Relaxed crystal structures

Cu20NbO12(AsO4)7 (P1), relaxed in r2SCAN+U:
{"group": "P1", "cell": {"a": 8.855, "b": 10.213, "c": 10.883, "alpha": 106.46, "beta": 102.03, "gamma": 114.95}, "sites": [["Cu", "1a", 0, 0, 0], ["Cu", "1a", 0.4915, -0.0064, 0.4948], ["Cu", "1a", 0.3987, 0.9537, 0.2179], ["Cu", "1a", 0.8954, 0.9565, 0.7208], ["Cu", "1a", 0.5913, 0.5362, 0.2772], ["Cu", "1a", 0.0827, 0.5341, 0.7726], ["Cu", "1a", 0.1847, 0.3463, 0.2828], ["Cu", "1a", 0.6883, 0.8481, 0.2826], ["Cu", "1a", 0.8042, 0.1495, 0.2258], ["Cu", "1a", 0.3056, 0.6434, 0.2122], ["Cu", "1a", -0.0088, 0.4957, 0.4961], ["Cu", "1a", 0.4998, 0.4889, -0.0024], ["Cu", "1a", 0.4011, 0.4488, 0.7202], ["Cu", "1a", 0.8993, 0.4545, 0.2156], ["Cu", "1a", 0.6047, 0.0416, 0.7703], ["Cu", "1a", 0.0908, 0.0366, 0.2776], ["Cu", "1a", 0.179, 0.844, 0.7773], ["Cu", "1a", 0.6863, 0.3475, 0.7785], ["Cu", "1a", 0.8002, 0.6456, 0.7158], ["Cu", "1a", 0.3041, 0.1371, 0.7139], ["Nb", "1a", 0.5333, 0.8121, 0.943], ["As", "1a", 0.0333, 0.3168, 0.9428], ["As", "1a", 0.4611, 0.6779, 0.5536], ["As", "1a", 0.9618, 0.1782, 0.5544], ["As", "1a", 0.5302, 0.3136, 0.4433], ["As", "1a", 0.029, 0.813, 0.4424], ["As", "1a", 0.4595, 0.1749, 0.0517], ["As", "1a", 0.958, 0.6776, 0.0509], ["O", "1a", 0.4727, 0.8594, 0.3259], ["O", "1a", 0.9717, 0.8628, 0.8276], ["O", "1a", 0.5165, 0.6294, 0.1676], ["O", "1a", 0.0059, 0.6271, 0.6642], ["O", "1a", 0.2959, 0.756, 0.878], ["O", "1a", 0.8102, 0.7605, 0.3819], ["O", "1a", 0.6808, 0.7321, 0.6107], ["O", "1a", 0.1765, 0.7305, 0.1132], ["O", "1a", 0.3326, 0.0607, 0.1173], ["O", "1a", 0.8324, 0.0629, 0.6178], ["O", "1a", 0.6566, 0.4292, 0.3784], ["O", "1a", 0.157, 0.4334, 0.8775], ["O", "1a", 0.5535, 0.6329, 0.9043], ["O", "1a", 0.0496, 0.1512, 0.9055], ["O", "1a", 0.4445, 0.8435, 0.5892], ["O", "1a", 0.9445, 0.3431, 0.588], ["O", "1a", 0.6162, 0.9311, 0.1343], ["O", "1a", 0.1135, 0.4213, 0.1184], ["O", "1a", 0.3762, 0.5689, 0.3785], ["O", "1a", 0.8826, 0.0724, 0.379], ["O", "1a", 0.4737, 0.351, 0.8258], ["O", "1a", 0.9781, 0.3654, 0.3272], ["O", "1a", 0.5164, 0.1303, 0.6655], ["O", "1a", 0.0145, 0.13, 0.17], ["O", "1a", 0.3113, 0.2602, 0.383], ["O", "1a", 0.8143, 0.2643, 0.8819], ["O", "1a", 0.6789, 0.2284, 0.113], ["O", "1a", 0.1795, 0.2293, 0.6162], ["O", "1a", 0.3453, 0.5708, 0.6292], ["O", "1a", 0.8312, 0.5604, 0.1148], ["O", "1a", 0.6672, 0.9374, 0.8713], ["O", "1a", 0.1564, 0.9303, 0.3793], ["O", "1a", 0.5461, 0.1478, 0.4055], ["O", "1a", 0.0429, 0.6465, 0.4034], ["O", "1a", 0.4454, 0.3419, 0.0907], ["O", "1a", 0.9428, 0.8441, 0.0895], ["O", "1a", 0.6114, 0.4204, 0.619], ["O", "1a", 0.1108, 0.9166, 0.6183], ["O", "1a", 0.3761, 0.0668, 0.8766], ["O", "1a", 0.8757, 0.5723, 0.875]]}
